Relaxed structures: amorphous Si57Y30Al13 oxynitride with 20% N

A learned potential made each cell by melting and quenching, and DFT then relaxed it at 0 K.

A cell of the glass, with its volume free (Al5N12O48Si21Y11), relaxed in r2SCAN+rVV10:
97
Lattice="10.6779 0 0 0 10.6779 0 0 0 10.6779" pbc="T T T"
O 9.735 4.226 0.017
Si 4.623 0.801 0.717
Al 6.97 2.449 0.698
Si 9.306 5.612 0.793
Y 4.597 8.067 0.822
O 6.644 4.246 0.875
O 5.388 10.068 0.916
Si 1.604 5.71 1.178
O 0.075 6.256 1.198
O 8.522 2.003 1.332
Si 1.691 0.331 1.407
O 8.565 9.082 1.472
O 5.603 1.773 1.583
N 2.65 6.942 1.628
O 3.295 0.765 1.686
O 0.923 1.842 1.813
O 8.381 5.559 2.149
N 1.251 9.664 2.248
O 1.833 4.428 2.263
Si 6.831 4.93 2.37
Si 2.294 8.456 2.57
N 5.681 6.13 2.686
O 3.883 8.897 2.781
Si 0.988 3.108 2.926
Si 8.077 9.287 2.95
O 10.119 3.542 3.086
O 6.627 8.53 3.227
O 7.503 0.08 3.36
Y 5.233 10.574 3.351
Y 8.587 1.932 3.5
N 7.009 3.742 3.561
Y 3.566 5.935 3.635
Si 6.313 7.092 3.96
O 2.084 7.723 4.01
O 9.144 8.78 4.058
O 0.005 6.119 4.317
N 1.614 2.518 4.368
O 10.451 0.253 4.578
O 4.267 4.046 4.569
Y 9.009 4.965 4.567
Si 5.785 3.424 4.726
O 5.719 1.75 4.797
O 7.485 6.441 4.802
O 5.002 7.437 4.925
Si 1.063 1.134 5.131
Si 1.11 6.969 5.054
Si 10.003 9.44 5.241
O 2.2 0.01 5.343
O 2.262 5.866 5.541
O 9.044 2.826 5.553
N 0.372 8.268 5.948
N 4.711 10.172 5.984
Y 2.467 3.821 6.196
O 6.253 3.873 6.219
Si 5.114 8.479 6.243
O 6.808 8.845 6.152
Al 5.493 1.09 6.445
Si 3.076 10.043 6.541
O 9.125 9.957 6.52
O 0.573 1.649 6.64
O 3.197 8.41 6.621
Si 10.067 2.774 6.785
O 0.225 4.177 6.874
Si 7.672 9.732 7.174
O 7.069 0.637 7.327
N 4.361 2.197 7.389
O 5.29 7.537 7.574
Si 0.124 7.808 7.596
Al 5.253 3.879 7.663
O 9.369 6.923 7.709
O 1.165 6.569 7.94
N 2.625 0.038 8.053
N 3.62 4.791 8.093
O 9.273 2.715 8.219
Y 3.299 7.053 8.378
Y 7.156 6.843 8.49
Si 3.359 1.485 8.583
O 7.704 9.025 8.628
Al 7.924 1.56 8.674
O 6.407 4.728 8.707
Y 10.348 5.213 8.752
N 0.421 8.949 8.766
O 2.271 2.696 9.109
Si 1.778 9.799 9.343
Si 2.994 4.14 9.523
O 8.987 0.549 9.598
O 6.766 2.26 9.686
O 4.226 1.131 9.9
O 2.983 8.727 9.878
O 5.45 6.651 10.144
Y 9.361 9.21 10.196
Al 5.614 4.909 10.269
O 1.79 5.075 10.269
O 8.708 6.533 10.257
N 1.193 0.264 10.468
Y 10.245 1.993 10.596
O 4.147 4.037 10.637

A cell of the glass, with its volume free (Al5N12O48Si21Y11), relaxed in r2SCAN+rVV10:
97
Lattice="10.5811 0 0 0 10.5811 0 0 0 10.5811" pbc="T T T"
O 1.442 2.158 0.086
N 1.462 5.356 0.176
Si 2.965 6.253 0.214
O 8.065 7.137 0.293
Al 9.85 6.811 0.401
N 10.358 0.305 0.515
O 0.21 8.266 0.703
O 8.007 3.041 1.183
O 3.189 9.548 1.192
O 3.474 3.363 1.256
Si 7.247 7.997 1.427
Si 0.582 1.449 1.486
O 5.682 7.675 1.544
N 7.351 9.72 1.506
Al 0.436 4.424 1.753
O 6.42 5.047 1.786
O 3.453 6.24 1.825
O 9.932 5.926 1.94
N 10.507 2.683 2.383
Si 7.456 3.989 2.427
Al 3.265 4.614 2.405
Y 4.943 9.94 2.438
O 1.66 0.722 2.478
Y 1.046 9.212 2.63
O 1.692 4.436 3.04
N 8.051 7.752 2.963
Si 8.172 9.521 3.027
O 4.507 1.435 3.195
O 9.612 10.188 3.324
O 6.816 2.8 3.408
Si 9.167 6.48 3.44
Y 5.41 6.427 3.499
O 4.48 4.112 3.648
N 8.404 4.841 3.571
O 0.035 7.462 3.75
Si 5.262 2.668 3.901
Y 2.074 2.32 3.978
O 4.484 8.422 3.998
O 7.093 10.275 4.025
Y 9.299 1.79 4.247
O 1.972 8.918 4.542
O 3.177 6.392 4.89
Si 3.265 8.088 5.061
O 0.554 1.481 5.272
Si 8.706 4.773 5.312
N 9.127 6.423 5.308
Si 10.558 7.331 5.416
O 3.032 0.83 5.491
O 5.211 2.373 5.528
O 9.825 3.6 5.615
Si 7.124 10.328 5.714
O 2.02 3.86 5.79
O 5.678 6.504 5.762
O 8.015 1.084 6.041
Si 2.347 5.454 6.027
O 1.024 6.347 6.123
Si 4.448 1.031 6.189
N 7.405 4.366 6.224
O 7.607 8.881 6.215
N 5.575 10.421 6.298
O 10.458 8.646 6.353
O 3.386 8.561 6.599
Y 1.463 10.251 6.613
Al 0.607 3.018 6.693
Si 6.281 5.433 6.846
Y 5.533 8.406 7.384
Y 6.864 2.639 7.474
O 3.014 5.589 7.484
O 0.776 1.548 7.742
O 4.121 1.387 7.769
N 5.359 4.344 7.783
Y 8.715 7.87 7.801
O 6.887 6.515 7.987
O 0.469 4.157 8.109
Si 3.922 4.723 8.525
O 7.063 8.974 8.876
Si 4.741 0.738 9.12
O 3.065 3.425 9.083
O 9.661 9.364 9.111
O 6.292 1.151 9.214
O 7.587 3.905 9.331
O 10.05 6.378 9.256
O 4.371 9.705 9.277
Al 0.42 1.284 9.408
Si 0.392 5.004 9.443
N 1.645 10.021 9.368
O 9.187 1.896 9.457
N 4.244 5.641 9.895
Y 7.946 10.499 10.026
Y 6.393 5.619 10.057
O 2.722 7.707 10.105
Si 2.982 9.297 10.161
Si 0.256 9.515 10.205
Si 8.664 3.207 10.275
O 3.956 1.341 10.397
Si 3.029 2.67 10.496
O 9.968 4.151 10.551

A cell of the glass, with its volume free (Al5N12O48Si21Y11), relaxed in r2SCAN+rVV10:
97
Lattice="10.9776 0 0 0 10.9776 0 0 0 10.9776" pbc="T T T"
O 0.226 8.293 0.042
O 5.37 0.15 0.096
O 6.101 8.107 0.053
Al 0.676 0.195 0.247
O 5.761 3.613 0.207
O 8.47 4.253 0.307
O 8.793 8.406 0.338
Si 7.34 9.172 0.256
Si 1.917 4.127 0.697
Y 9.729 2.273 0.797
O 10.103 0.121 1.039
O 3.312 3.344 0.995
O 2.223 5.792 0.989
Si 10.143 7.908 1.183
Si 2.745 9.264 1.178
O 1.994 10.7 1.202
O 10.086 6.314 1.341
N 0.526 3.686 1.505
Al 8.618 5.404 1.621
Si 5.46 10.654 1.75
N 7.039 9.874 1.818
N 4.233 9.454 2.058
Y 5.885 7.622 2.266
Y 5.054 3.069 2.377
O 7.388 6.275 2.35
N 1.971 8.196 2.365
O 7.174 3.359 2.508
Si 2.343 6.526 2.485
O 5.313 1.013 2.627
O 10.271 8.676 2.613
Si 0.135 4.429 2.903
O 9.189 1.791 3.001
O 9.433 4.422 2.983
Y 9.056 10.541 2.963
N 3.917 6.514 3.174
Si 8.418 3.124 3.428
N 1.187 5.687 3.482
Al 3.655 8.49 3.689
Al 0.758 8.794 3.817
O 0.437 3.512 4.311
O 3.135 4.032 4.431
O 5.32 8.479 4.388
O 0.144 10.443 4.374
O 5.637 4.178 4.508
Al 4.302 5.362 4.589
Si 1.662 4.559 4.74
O 2.32 8.621 4.873
O 8.166 3.397 5.013
O 8.419 9.303 4.95
O 10.792 7.922 5.247
Si 6.665 3.658 5.648
Si 0.047 0.232 5.844
O 10.036 1.455 5.81
Si 9.608 8.799 5.919
O 3.986 6.186 6.097
Y 6.477 8.714 6.087
O 1.276 5.03 6.221
O 6.362 2.26 6.391
Y 10.297 3.527 6.397
O 1.494 0.617 6.496
Y 1.679 7.261 6.468
O 6.787 4.882 6.668
O 4.04 1.377 6.828
O 9.43 5.426 6.833
O 10.301 10.012 6.81
O 6.06 10.572 6.949
Si 5.592 1.095 7.219
O 8.8 8.004 7.159
Si 2.726 0.731 7.552
Si 4.299 6.366 7.715
O 5.225 7.742 7.748
Si 9.045 6.48 7.925
O 10.86 3.005 8.338
Si 6.627 5.028 8.291
O 2.819 6.645 8.292
O 1.067 8.406 8.35
N 3.158 10.298 8.328
O 2.4 1.983 8.641
N 4.982 5.106 8.595
O 7.587 6.3 8.637
O 5.757 1.312 8.868
O 7.258 3.736 9.013
O 10.152 6.827 9.036
Si 2 9.484 9.215
Si 1.091 2.788 9.325
Y 9.919 9.107 9.261
Y 4.957 9.223 9.395
O 0.704 10.447 9.626
Y 4.103 3.361 9.759
N 7.42 10.075 9.77
Y 1.348 6.643 9.942
N 1.836 4.187 9.966
Si 6.731 0.623 10.117
N 2.87 8.698 10.501
O 0.593 1.844 10.576
Si 7.266 3.363 10.61
N 7.747 1.768 10.752

A cell of the glass, with its volume free (Al5N13O50Si22Y12), relaxed in r2SCAN+rVV10:
102
Lattice="10.8924 0 0 0 10.8924 0 0 0 10.8924" pbc="T T T"
N 10.736 7.943 0.076
O 7.499 0.861 0.207
O 9.051 5.792 0.217
Y 6.616 4.85 0.371
O 2.753 2.831 0.585
O 1.652 5.293 0.622
O 10.874 10.651 0.588
Si 3.055 6.177 0.708
O 10.641 3.676 0.796
O 5.46 2.825 0.88
O 4.258 5.007 0.884
Si 0.797 9.154 0.851
Y 7.355 9.495 1.024
Si 9.803 6.969 1.145
Si 4.016 3.435 1.339
Al 6.336 1.42 1.441
O 5.594 10.735 1.61
O 2.924 0.424 1.727
Si 0.647 4.708 1.76
Y 0.971 1.594 2.019
O 2.995 7.093 1.996
N 8.679 7.875 1.993
O 6.886 5.626 2.279
N 10.619 6.009 2.376
O 0.793 9.048 2.459
O 7.209 2.142 2.795
O 1.408 3.718 2.771
Si 7.464 6.987 2.873
O 6.347 8.181 2.885
O 4.028 3.441 2.969
O 9.935 1.462 3.122
O 7.98 10.59 3.084
Si 3.284 0.26 3.314
Si 8.402 1.252 3.533
O 3.513 9.584 3.686
Y 2.148 7.84 3.819
O 4.687 0.938 3.894
O 1.967 1.007 3.948
Si 10.015 6.212 4.007
Al 2.764 3.907 4.129
Y 5.745 9.843 4.054
Y 9.305 9.099 4.173
N 8.383 6.656 4.305
O 2.072 5.561 4.546
Y 5.734 2.805 4.601
O 10.306 4.766 4.735
N 10.878 7.425 4.816
O 8.03 1.458 5.12
O 1.42 3.277 5.262
O 7.338 4.009 5.434
Si 0.902 4.795 5.414
O 3.977 3.811 5.471
O 7.481 9.359 5.477
Al 7.679 5.686 5.723
O 6.09 6.395 5.843
O 4.689 8.755 6.024
Y 1.511 1.285 6.149
N 10.557 9.72 6.098
O 3.227 0.1 6.314
Si 0.266 8.124 6.357
O 1.87 8.153 6.541
Y 8.575 2.852 6.721
Si 5.409 7.462 6.787
O 0.763 5.264 6.936
Si 7.12 9.669 7.026
O 10.277 1.295 7.115
O 5.446 2.509 7.101
O 8.903 5.281 7.059
Si 4.248 10.056 7.055
Al 3.942 3.447 7.192
N 5.833 10.79 7.167
Si 9.943 10.615 7.339
O 2.466 2.635 7.641
O 4.189 6.819 7.652
N 6.589 8.226 7.773
O 8.427 10.265 7.791
Si 10.324 5.65 7.852
N 10.51 7.401 7.912
Si 5.824 1.309 8.142
O 7.411 1.755 8.508
O 3.709 9.574 8.506
O 4.054 4.437 8.684
Y 2.162 8.084 8.76
O 10.672 10.047 8.87
N 10.579 4.592 9.15
Si 4.455 5.991 9.074
Si 6.6 7.879 9.446
Al 9.836 8.295 9.387
O 4.954 1.133 9.461
Y 1.844 3.465 9.534
N 6.048 6.277 9.615
O 1.338 1.303 9.823
O 9.64 1.321 9.76
O 8.16 8.283 9.919
Si 0.048 0.426 9.98
Si 8.149 1.867 10.008
N 3.239 6.662 10.02
N 8.191 3.464 10.416
O 5.796 8.93 10.429
Si 9.613 4.342 10.501
Y 4.058 10.453 10.737
O 2.092 9.31 10.763

A cell of the glass, with its volume free (Al5N12O50Si22Y11), relaxed in r2SCAN+rVV10:
100
Lattice="11.1177 0 0 0 11.1177 0 0 0 11.1177" pbc="T T T"
Al 0.083 3.596 0.009
O 3.807 5.036 0.095
O 9.989 4.897 0.306
O 1.39 6.491 0.38
O 8.216 8.834 0.621
Si 8.468 4.457 0.719
O 6.106 10.347 0.655
Si 10.83 1.203 0.777
O 5.492 3.558 0.797
O 1.007 0.17 0.913
Si 6.655 2.341 0.927
Y 4.202 9.155 1.169
O 9.611 0.283 1.373
O 7.545 5.645 1.352
O 0.857 8.729 1.406
N 8.06 3.073 1.617
Si 3.986 4.108 1.568
N -0.001 2.626 1.749
Si 7.217 9.539 1.671
O 2.384 4.496 1.951
O 6.066 1.34 2.087
Si 1.169 10.156 2.131
O 3.674 7.332 2.212
O 6.087 8.526 2.29
O 3.864 2.604 2.396
Y 1.458 6.78 2.51
O 4.832 5.074 2.614
N 2.816 10.194 2.618
Al 9.487 2.663 2.748
Si 9.467 10.969 2.984
N 8.091 9.99 3.054
Y 1.764 2.761 3.237
Si 5.089 1.875 3.269
Si 4.303 6.438 3.402
N 0.019 10.416 3.436
Y 7.066 4.87 3.493
O 9.34 4.175 3.659
O 11.011 6.227 3.747
O 9.311 1.268 3.759
O 4.339 0.71 4.121
O 5.904 2.925 4.186
O 5.659 6.661 4.206
Si 3.467 10.414 4.154
O 2.968 6.258 4.349
Y 6.962 8.431 4.367
Si 10.576 4.896 4.499
O 0.712 3.914 4.703
O 8.242 6.677 4.67
O 4.526 9.319 4.84
O 1.175 1.34 4.854
Si 0.74 10.897 4.938
O 3.32 3.562 5.203
O 2.238 10.247 5.208
Al 3.014 5.202 5.761
O 7.182 4.707 5.852
O 9.935 5.093 5.994
Si 8.457 5.735 5.976
Y 5.339 3.454 6.335
O 11.039 10.5 6.29
O 6.198 8.426 6.496
Si 4.828 9.3 6.514
Y 1.699 2.65 6.556
O 4.48 5.46 6.669
O 5.148 10.886 6.736
O 1.761 4.905 7.027
O 3.737 1.916 7.385
O 8.281 6.443 7.409
Y 6.096 6.511 7.596
N 3.757 8.789 7.719
Si 0.116 0.014 7.797
Si 4.925 0.937 7.828
N 0.163 1.725 7.782
O 6.288 1.819 7.894
O 8.657 2.574 8.526
Si 1.351 5.473 8.491
O 0.086 6.46 8.489
O 6.204 4.187 8.637
O 1.375 10.382 8.591
O 9.863 11.09 8.738
Si 9.985 1.661 8.902
Al 3.1 10.123 8.918
Si 7.121 2.835 9.126
Si 3.65 7.756 9.114
O 4.622 0.104 9.243
N 2.57 6.45 9.187
Y 9.307 6 9.279
O 7.316 9.786 9.439
O 5.062 7.055 9.469
O 9.725 8.227 9.774
N 1.305 4.351 9.88
O 7.496 7.093 9.872
Si 8.168 8.593 10.137
Al 6.363 11.059 10.175
O 7.853 4.257 10.309
Y 0.784 8.293 10.302
N 3.11 8.908 10.288
N 6.781 1.727 10.453
N 10.497 2.019 10.467
Si 2.335 5.499 10.635
Y 6.019 5.529 10.73

A cell of the glass, with its volume free (Al5N13O50Si22Y12), relaxed in r2SCAN+rVV10:
102
Lattice="11.2254 0 0 0 11.2254 0 0 0 11.2254" pbc="T T T"
O 9.7 3.297 0.35
O 3.837 2.912 0.46
Si 9.654 7.818 0.822
O 8.794 6.445 0.873
Y 4.018 9.699 0.881
Y 0.327 9.968 0.943
Si 4.251 1.449 0.968
O 6.255 4.767 1.036
O 8.508 8.964 0.999
Y 8.952 1.321 1.206
O 0.124 5.106 1.234
Al 4.872 3.833 1.545
Y 6.522 6.86 1.459
O 3.201 0.518 1.788
O 10.715 8.021 2.025
O 5.31 2.023 2.21
O 4.697 7.955 2.229
O 10.136 11.088 2.41
O 1.948 9.589 2.455
O 3.843 4.36 2.834
Y 9.71 5.44 2.762
Y 1.617 4.732 3.156
Al 2.322 11.165 3.199
O 0.992 1.005 3.414
O 7.682 6.273 3.395
N 7.582 1.316 3.527
O 10.727 3.565 3.499
Si 5.913 1.221 3.569
O 2.662 6.78 3.622
Si 4.131 7.435 3.649
O 5.23 10.914 3.615
Si 10.845 0.221 3.816
O 0.073 6.105 3.954
Y 0.847 8.088 3.963
O 5.213 6.309 4.207
O 4.255 8.625 4.719
O 11.224 10.095 4.651
O 5.256 2.02 4.836
Si 6.8 6.381 4.757
O 2.89 10.773 4.801
N 10.004 1.249 4.862
Si 10.333 2.919 4.914
Y 4.588 4.105 4.936
Si 4.422 10.22 4.927
Si 8.299 1.462 5.05
O 2.381 3.671 5.095
O 8.758 3.304 5.338
O 6.731 4.969 5.6
O 7.125 7.669 5.614
O 0.047 3.331 6.152
O 1.094 8.204 6.24
O 5.048 10.562 6.331
Si 1.625 2.962 6.357
N 7.659 1.038 6.523
O 1.803 1.331 6.589
Y 0.981 10.458 6.633
Al 7.931 4.23 6.711
O 4.725 3.522 7.008
Y 5.395 1.276 7.054
O 8.742 5.662 7.329
Y 7.719 7.636 7.642
Si 0.741 7.478 7.663
N 2.142 3.351 7.914
N 0.724 5.797 7.914
Si 8.051 1.618 8.076
N 10.276 7.708 8.084
N 7.759 3.254 8.198
Al 10.158 5.86 8.35
O 2.567 10.775 8.329
Al 2.267 1.415 8.443
Si 3.96 3.573 8.447
N 10.919 10.272 8.643
O 1.792 8.224 8.696
O 3.963 1.931 8.829
Si 1.684 4.743 8.801
N 5.875 6.871 8.811
O 6.738 0.844 8.939
O 9.405 1.267 8.874
N 3.329 5.139 8.999
Si 10.002 8.962 9.185
Si 2.559 9.497 9.331
O 0.821 1.397 9.375
N 8.316 9.04 9.413
Si 10.719 0.512 9.473
O 5.453 4.177 9.519
Si 4.812 5.684 9.539
O 4.103 9.003 9.633
O 9.798 5.201 9.95
Si 5.286 7.937 10.002
O 0.92 4.225 10.167
Y 7.669 4.085 10.287
Si 6.479 0.855 10.568
O 10.546 8.377 10.747
O 4.604 6.646 10.912
Si 7.64 9.433 10.893
O 2.115 9.825 10.86
O 10.413 0.29 11.076
Si 10.801 4.431 11.068
N 5.006 0.365 11.187
O 7.154 2.201 11.195
N 6.148 8.721 11.192
O 7.618 11.05 11.207
